Relaxed structures: amorphous Zr35La24Y21Hf20 oxide

A learned potential made each cell by melting and quenching, and DFT then relaxed it at 0 K.

A cell of the glass, with its volume free (Hf7La9O64Y7Zr13), relaxed in r2SCAN+rVV10:
100
Lattice="10.9799 0 0 0 10.9799 0 0 0 10.9799" pbc="T T T"
O 8.18 0.27 0.072
Zr 1.631 2.057 0.156
O 6.648 8.441 0.23
Zr 0.971 5.326 0.343
O 10.437 2.818 0.504
Zr 8.677 4.832 0.61
Y 0.616 9.783 0.572
La 5.813 2.809 0.651
O 4.331 7.013 0.735
O 6.248 5.103 1.077
O 2.879 9.249 1.119
O 3.572 2.366 1.28
O 1.237 7.229 1.264
O 5.902 0.382 1.409
O 1.621 3.831 1.562
O 10.417 5.248 1.765
O 1.355 0.764 1.869
O 8.322 3.257 1.98
Y 6.216 7.332 2.244
O 10.187 9.969 2.235
O 8.188 6.224 2.251
La 3.768 0.072 2.461
Hf 2.752 7.607 2.596
La 8.079 0.168 2.72
Zr 10.601 3.344 2.67
La 9.968 7.6 2.934
Zr 3.227 3.647 2.989
O 5.402 3.287 3.153
O 3.593 5.705 3.199
O 7.458 8.978 3.186
O 4.502 8.447 3.401
O 10.043 1.529 3.509
Y 7.408 4.453 3.525
O 2.076 9.672 3.606
Hf 0.447 10.923 3.64
O 1.327 3.707 4.021
O 1.32 7.139 3.969
O 3.224 1.736 4.09
O 5.55 0.406 4.155
O 9.644 4.203 4.277
O 6.344 6.258 4.382
O 10.459 9.477 4.647
Y 6.06 9.363 4.861
Hf 5.346 2.225 4.977
O 3.803 3.796 5.213
O 7.987 0.316 5.344
O 7.139 3.133 5.305
Zr 4.529 5.791 5.291
O 9.693 6.895 5.297
Y 0.555 5.543 5.379
O 0.799 0.835 5.525
Zr 2.011 2.445 5.67
La 2.462 8.665 5.75
La 9.381 2.304 5.867
O 2.731 6.196 6.163
O 4.814 7.883 6.166
Zr 9.731 8.763 6.323
O 7.575 8.718 6.388
O 0.478 3.541 6.502
La 7.73 6.209 6.582
O 5.529 5.063 6.876
O 5.282 2.032 7.005
O 5.608 10.414 7.036
O 0.639 8.618 7.1
O 2.995 10.35 7.283
Hf 7.618 10.861 7.257
O 2.729 2.174 7.489
O 8.798 4.301 7.54
O 9.6 10.42 7.544
O 0.662 5.705 7.655
Zr 5.459 8.549 7.979
O 8.012 1.587 8.142
O 9.271 7.509 8.078
La 0.891 0.098 8.153
Zr 4.133 0.765 8.231
Y 6.668 3.314 8.163
La 3.092 4.941 8.261
Hf 10.649 4.151 8.419
O 10.471 2.15 8.463
O 6.672 7.056 8.561
O 7.228 9.631 8.935
O 4.269 7.095 8.973
Y 0.305 7.449 8.952
O 5.154 4.36 9.619
O 4.553 9.648 9.586
O 5.655 1.238 9.654
O 1.579 9.121 9.65
O 2.716 1.019 9.816
O 1.475 3.801 9.805
Zr 8.265 8.034 9.801
O 2.078 6.424 9.939
Zr 9.279 1.668 10.105
O 10.3 5.384 10.096
O 7.957 3.308 10.237
Hf 5.715 6.141 10.333
O 0.108 0.567 10.405
O 7.795 6.166 10.4
Hf 3.207 8.193 10.386
Zr 6.27 10.486 10.64
O 10.011 8.369 10.671

A cell of the glass, with its volume free (Hf7La8O62Y8Zr12), relaxed in r2SCAN+rVV10:
97
Lattice="10.9936 0 0 0 10.9936 0 0 0 10.9936" pbc="T T T"
Y 4.384 5.638 0.117
Hf 6.216 9.617 0.265
O 6.578 5.577 0.436
O 2.956 3.78 0.548
Zr 7.987 4.187 0.477
O 9.247 2.345 0.596
O 6.423 2.815 0.721
La 0.863 5.368 0.752
O 8.583 7.471 0.78
O 0.363 10.629 0.935
Zr 2.395 10.454 1.005
O 5.725 7.97 1.372
Hf 7.714 1.082 1.47
O 4.489 10.283 1.515
Y 4.352 2.058 1.575
Hf 10.96 1.527 1.697
O 7.526 10.07 1.722
O 2.275 1.232 2.021
Zr 7.249 6.726 2.03
La 9.919 9.029 1.993
O 3.795 6.499 2.17
O 0.352 3.497 2.303
O 2.241 8.885 2.29
O 8.165 4.778 2.403
O 9.379 0.578 2.464
O 10.986 6.72 2.495
Zr 4.231 8.499 2.815
O 6.401 1.513 2.928
O 3.817 3.463 3.17
O 6.021 5.739 3.734
O 8.359 7.434 3.657
O 0.42 1.355 3.788
Hf 1.701 3.03 3.82
O 1.853 5.149 3.922
Zr 3.923 5.354 3.876
Zr 1.242 7.307 3.864
La 9.807 4.931 4.061
O 5.76 8.526 4.238
O 0.287 9.09 4.219
Y 6.553 3.425 4.283
O 3.269 7.322 4.481
O 3.6 9.83 4.626
O 8.551 2.96 4.751
Y 1.625 10.845 4.814
La 6.41 10.809 5.011
Hf 6.976 7.104 5.148
O 2.688 1.794 5.185
O 0.385 3.507 5.326
O 5.554 1.881 5.391
O 0.054 6.67 5.364
O 4.39 4.346 5.641
O 8.015 5.464 5.79
Y 9.885 1.808 5.982
Hf 3.873 8.436 6.135
O 8.23 0.24 6.35
La 10.034 8.675 6.307
O 0.182 10.948 6.436
Zr 3.997 2.402 6.524
O 5.384 6.902 6.496
O 7.736 8.412 6.472
La 0.88 5.12 7.055
O 5.248 9.649 7.058
O 2.829 6.736 7.153
O 2.642 9.541 7.359
O 6.139 4.025 7.541
O 9.811 3.844 7.575
O 2.888 3.872 7.62
Hf 7.987 4.737 7.699
Zr 4.414 5.313 7.664
O 5.249 1.208 7.894
O 2.609 1.35 8.111
O 10.76 7.053 8.177
Y 6.278 7.988 8.335
O 9.68 1.376 8.541
Y 8.106 10.863 8.509
O 9.819 9.484 8.625
Zr 3.984 10.746 8.568
O 7.963 6.435 8.671
La 0.623 0.09 8.778
O 4.848 6.622 9.144
La 1.861 7.853 9.15
O 0.932 4.2 9.336
O 7.965 3.477 9.429
Y 5.959 2.493 9.508
O 4.442 4.053 9.49
Zr 10.168 3.125 9.599
Zr 2.616 2.971 9.683
Zr 9.403 7.658 9.718
O 4.99 9.4 9.676
O 7.609 8.958 9.811
O 2.422 10.075 10.016
O 4 1.403 10.417
O 6.987 0.509 10.509
O 0.731 1.941 10.473
O 2.48 6.432 10.613
O 9.753 4.913 10.691
O 0.029 7.931 10.811

A cell of the glass, with its volume free (Hf7La9O62Y7Zr12), relaxed in r2SCAN+rVV10:
97
Lattice="10.9565 0 0 0 10.9565 0 0 0 10.9565" pbc="T T T"
O 8.172 5.975 0.147
Zr 10.144 4.906 0.176
Zr 10.473 10.901 0.204
La 4.028 7.503 0.308
Hf 6.599 10.36 0.256
O 0.771 3.53 0.358
O 4.951 0.657 0.521
Zr 2.947 10.761 0.579
Y 2.973 3.746 1.036
Zr 0.493 7.823 1.035
O 9.096 3.505 1.274
O 9.415 8.097 1.337
Zr 7.181 2.943 1.365
O 2.287 6.608 1.483
Zr 7.492 7.407 1.519
O 5.167 3.62 1.646
O 1.039 9.946 1.626
O 7.134 0.998 1.776
O 2.817 1.514 1.789
O 10.845 5.778 1.943
O 9.942 0.62 2.042
O 6.933 9.366 2.033
O 3.605 9.501 2.049
O 5.463 6.951 2.059
La 10.843 2.811 2.764
O 1.917 4.188 3.057
La 4.827 1.417 3.196
O 7.689 6.356 3.152
Zr 8.386 10.748 3.173
O 7.153 3.59 3.27
O 0.572 7.93 3.251
Hf 1.935 6.335 3.399
Y 5.702 5.282 3.6
Zr 1.749 9.731 3.575
Y 9.707 6.513 3.728
La 5.169 8.905 3.778
O 9.081 9.152 4.073
O 3.626 5.701 4.231
O 9.666 4.338 4.28
O 2.805 8.15 4.329
O 6.627 10.632 4.324
O 9.141 1.484 4.382
O 3.314 10.832 4.419
O 4.186 3.149 4.587
O 1.014 2.394 4.987
Hf 8.149 3.239 4.989
Zr 2.354 3.923 5.078
O 6.441 2.007 5.219
O 5.715 7.144 5.2
O 0.599 10.452 5.232
O 1.125 5.69 5.269
O 6.771 4.676 5.825
O 8.995 6.839 5.797
Hf 10.6 1.282 6.063
Y 9.718 9.026 6.129
La 3.487 7.091 6.34
Zr 5.252 3.174 6.441
Y 6.859 0.171 6.488
Y 2.724 0.023 6.563
O 3.576 4.681 6.625
Hf 7.15 6.725 6.598
O 9.424 2.926 6.717
O 9.094 0.063 6.806
O 4.905 9.848 6.793
O 3.997 1.7 7.143
La 10.461 5.289 7.259
O 7.528 8.661 7.346
O 2.293 9.034 7.489
O 0.913 1.15 7.6
O 6.683 2.081 7.651
O 10.553 7.787 7.77
O 1.34 3.85 7.919
O 5.404 7.026 8.036
O 8.045 5.875 8.218
O 5.064 3.96 8.417
O 2.251 6.452 8.401
Zr 5.532 9.065 8.503
Hf 3.094 4.597 8.649
Y 8.52 2.402 8.755
Hf 1.258 8.134 8.897
O 6.559 10.76 9.08
La 5.005 1.736 9.348
O 10.022 3.976 9.269
Zr 0.862 2.399 9.379
La 8.87 8.063 9.551
La 6.326 5.339 9.726
O 2.899 2.882 9.835
O 10.047 1.419 9.865
O 4.265 9.688 9.954
O 10.782 9.181 10.116
O 6.984 3.051 10.267
O 0 6.631 10.266
O 1.445 0.608 10.407
O 3.902 5.296 10.433
O 6.535 8.265 10.536
O 2.096 8.549 10.699
O 8.515 10.328 10.82

A cell of the glass, with its volume free (Hf7La8O64Y8Zr13), relaxed in r2SCAN+rVV10:
100
Lattice="11.2951 0 0 0 11.2951 0 0 0 11.2951" pbc="T T T"
O 7.073 1.334 0.261
Y 3.333 2.794 0.435
La 5.44 6.036 0.441
Zr 8.127 8.294 0.388
Zr 9.098 0.914 0.461
Zr 1.065 0.145 0.81
O 1.292 7.163 0.755
O 10.835 1.951 1.128
O 5.52 10.158 1.116
O 10.192 5.62 1.206
O 3.792 7.712 1.221
O 6.513 3.865 1.445
O 10.594 10.708 1.369
O 7.118 7.03 1.645
O 3.752 4.736 1.67
O 2.512 10.466 1.922
O 1.797 1.691 2.089
Y 6.115 0.662 2.166
O 4.281 1.849 2.184
O 9.12 8.491 2.245
Hf 4.221 9.309 2.347
O 8.364 0.595 2.465
Y 2.433 6.311 2.459
Zr 0.138 2.644 3.015
O 0.941 4.509 2.96
Zr 10.508 5.739 3.126
Zr 9.567 10.299 3.133
O 5.623 8.323 3.386
La 5.284 3.768 3.467
O 0.569 7.209 3.493
Hf 7.58 7.701 3.504
Hf 2.916 0.836 3.571
O 9.808 3.701 3.773
O 4.568 10.843 3.785
O 3.087 8.176 3.93
O 10.326 0.922 4.047
O 6.279 1.579 4.099
O 8.791 6.185 4.101
O 7.972 9.613 4.224
Y 8.325 1.891 4.516
O 1.277 1.964 4.579
O 4.648 5.76 4.661
Zr 1.222 8.681 4.713
O 10.771 9.738 4.677
O 1.867 10.704 4.811
O 3.916 1.856 4.992
O 7.218 4.007 5.041
Zr 4.76 7.8 5.198
O 6.781 7.319 5.387
Hf 0.188 0.32 5.647
Zr 5.433 0.343 5.656
Hf 9.124 4.536 5.678
O 10.739 5.685 5.783
O 7.416 0.522 6.152
O 5.408 9.573 6.316
O 9.476 2.63 6.352
La 2.415 3.061 6.383
Y 6.139 5.427 6.516
O 1.222 8.096 6.544
La 8.048 9.224 6.57
O 1.273 1.117 7.143
O 4.441 6.989 7.128
O 10.174 10.937 7.082
O 1.627 5.104 7.253
O 4.708 4.034 7.375
O 8.197 5.077 7.36
Zr 0.215 6.56 7.437
O 4.695 0.936 7.466
O 9.766 7.801 7.809
Y 8.649 1.206 7.898
O 7.002 7.342 7.989
Zr 5.217 8.099 8.618
O 7.896 10.453 8.559
Hf 4.969 2.548 8.715
O 2.844 2.797 8.712
La 2.609 0.327 8.898
Zr 8.549 6.326 8.913
O 6.958 2.287 9.024
La 2.969 5.187 9.01
O 10.438 5.346 9.08
O 1.213 7.14 9.337
O 4.088 9.652 9.331
La 10.252 9.779 9.296
O 10.081 0.821 9.835
O 4.167 6.959 9.885
La 6.166 10.848 10.165
O 4.394 1.233 10.279
Y 11.168 2.88 10.299
O 7.431 5.337 10.295
O 4.961 3.891 10.356
O 6.537 8.283 10.411
O 1.231 10.157 10.428
O 9.572 7.575 10.49
O 1.607 1.546 10.739
Y 2.551 8.362 10.695
O 1.277 4.496 10.799
O 9.067 2.951 10.941
Hf 7.144 3.386 10.909
Zr 0.016 6.156 10.912
O 8.448 10.245 11.229

A cell of the glass, with its volume free (Hf7La9O62Y7Zr12), relaxed in r2SCAN+rVV10:
97
Lattice="11.0917 0 0 0 11.0917 0 0 0 11.0917" pbc="T T T"
Zr 6.692 2.965 0.021
Hf 3.523 2.225 0.237
Zr 6.195 10.435 0.188
O 7.832 8.831 0.276
Zr 1.101 4.962 0.432
La 11.074 1.786 0.587
O 4.744 6.328 0.615
O 7.152 4.801 0.663
O 7.491 1.177 0.954
O 4.996 3.415 1.127
O 2.127 3.306 1.234
O 0.235 10.191 1.226
O 1.406 6.825 1.252
Hf 2.248 10.401 1.433
O 3.316 8.775 1.705
O 10.926 4.145 1.842
O 3.598 0.883 1.937
La 8.929 5.277 2.105
O 6.919 6.802 2.085
O 6.002 9.759 2.081
Hf 5.465 5.267 2.209
O 9.742 7.921 2.289
Zr 7.726 8.596 2.366
Zr 8.266 1.331 2.842
O 10.291 1.347 2.792
O 7.833 3.332 2.916
O 4.121 6.365 3.161
Y 10.671 10.053 3.329
O 8.442 10.397 3.306
Y 0.72 6.717 3.392
O 1.769 10.573 3.386
Y 4.624 8.507 3.56
La 1.006 3.174 3.698
Hf 4.237 1.301 3.773
O 6.292 1.257 3.825
O 4.797 3.347 3.888
O 10.206 5.367 4.12
O 6.402 5.291 4.24
O 1.821 5.144 4.336
O 6.76 8.445 4.276
Hf 6.741 3.272 4.685
O 0.314 8.346 4.672
O 4.413 10.572 4.716
O 2.652 1.783 4.93
O 8.382 1.696 5.03
Y 6.885 10.56 5.118
La 3.973 5.278 5.274
O 10.7 10.759 5.449
O 10.949 3.132 5.739
O 4.608 7.621 5.679
Y 1.972 10.863 5.737
Y 7.044 6.952 5.938
O 7.957 4.453 6.077
Zr 9.897 4.971 6.058
O 8.43 9.268 6.179
Zr 9.953 1.377 6.307
O 9.407 6.907 6.269
O 5.914 2.701 6.529
Zr 10.449 8.7 6.465
O 1.202 9.212 7.203
O 6.11 10.412 7.194
O 0.763 1.011 7.318
O 2.881 4.739 7.281
O 5.545 5.448 7.254
O 8.753 0.347 7.539
La 4.379 8.738 7.654
O 10.917 5.068 7.831
O 3.227 10.906 7.782
La 1.336 3.181 7.869
Zr 6.86 4.066 7.857
O 9.505 2.785 8.026
O 6.748 7.912 8.07
Hf 7.898 9.55 8.112
La 5.036 1.163 8.204
O 9.785 8.873 8.593
O 8.102 5.381 8.828
Zr 3.939 5.068 8.908
Y 1.285 10.614 8.964
O 6.98 2.369 9.103
O 4.254 7.066 9.223
Hf 8.769 1.306 9.309
O 3.367 2.959 9.407
Zr 9.789 4.517 9.449
O 5.708 4.392 9.63
O 7.427 10.839 9.639
O 10.468 0.449 9.925
O 0.481 3.571 10.08
O 2.453 5.685 10.207
La 6.575 6.813 10.322
O 1.797 8.96 10.431
O 4.908 9.197 10.457
O 5.18 1.15 10.669
O 8.99 2.939 10.697
O 2.103 0.723 10.907
O 10.256 5.901 10.907
La 10.484 8.378 11.009
Zr 3.212 7.559 11.074

A cell of the glass, with its volume free (Hf7La8O64Y8Zr13), relaxed in r2SCAN+rVV10:
100
Lattice="11.0947 0 0 0 11.0947 0 0 0 11.0947" pbc="T T T"
O 9.21 4.718 0.126
O 5.4 5.104 0.056
O 9.383 10.072 0.114
O 0.463 8.376 0.157
O 10.362 2.209 0.335
O 6.726 9.469 0.276
Hf 1.231 2.925 0.432
O 3.257 3.165 0.364
O 4.921 0.762 0.516
O 2.73 10.106 0.504
La 0.477 10.892 0.473
La 10.78 6.273 0.84
Y 3.64 5.234 1.339
O 3.425 7.651 1.651
La 5.038 9.675 1.687
Y 8.61 2.976 1.777
O 1.327 4.524 1.755
O 8.922 7.582 1.845
O 1.51 1.532 2.016
Zr 8.859 9.555 2.049
O 8.183 0.63 2.09
O 7.327 4.963 2.055
Y 3.784 1.697 2.215
O 4.45 3.593 2.722
O 9.922 4.499 2.736
O 10.711 10.019 2.813
O 4.933 6.131 2.984
O 0.179 6.868 3.154
O 5.283 0.33 3.343
Zr 6.01 4.506 3.598
Zr 0.613 4.849 3.638
Y 8.797 6.225 3.573
O 7.534 9.692 3.56
O 7.197 2.711 3.683
Zr 7.209 0.671 3.931
Zr 3.716 7.414 3.892
O 2.431 9.086 3.91
Y 0.78 1.011 4.152
O 2.395 5.743 4.243
Hf 0.408 8.642 4.238
O 5.126 8.785 4.269
O 2.964 1.268 4.719
O 0.614 3.156 4.662
O 7.014 5.863 4.818
O 9.775 1.439 4.912
O 9.585 7.972 4.943
Y 3.954 10.424 5.188
O 10.025 5.241 5.26
O 4.582 4.228 5.544
O 0.451 10.298 5.496
La 7.243 8.569 5.727
Zr 9.862 3.235 5.806
O 7.694 0.024 5.978
O 4.001 7.006 5.994
O 1.031 7.844 6.034
O 5.307 0.844 6.113
Zr 2.765 5.294 6.2
Zr 4.027 2.425 6.323
O 8.029 3.028 6.626
O 2.271 3.378 6.742
Zr 10.264 6.861 6.709
La 9.801 0.135 7.105
La 6.631 5.131 7.148
O 0.823 5.497 7.057
O 8.316 6.824 7.134
O 3.231 9.659 7.199
Hf 6.837 1.4 7.409
Hf 1.223 9.474 7.395
O 1.181 0.507 7.461
O 10.232 8.826 7.485
O 5.788 8.949 7.519
O 10.589 2.657 7.594
O 5.622 2.995 7.668
Zr 4.086 7.738 7.942
O 3.278 5.697 8.16
O 3.473 1.879 8.297
Hf 1.453 2.259 8.295
O 8.488 1.278 8.737
O 5.739 6.734 8.727
O 2.066 7.928 8.79
O 8.172 9.631 8.882
Hf 1.388 5.838 8.98
O 5.972 0.638 9.086
O 10.642 6.724 9.093
O 0.293 10.04 9.238
O 7.451 4.468 9.281
Zr 6.599 8.484 9.45
Y 9.281 3.204 9.571
Zr 9.88 8.672 9.567
La 3.76 11.062 9.564
O 0.829 3.925 9.663
O 4.38 8.683 9.941
La 5.273 3.007 10.117
O 1.626 1.388 10.156
O 8.07 7.289 10.282
Y 7.581 0.359 10.656
O 2.085 6.133 10.892
Hf 7.376 5.529 10.983
Zr 2.506 8.176 10.996
O 7.442 2.532 11.069
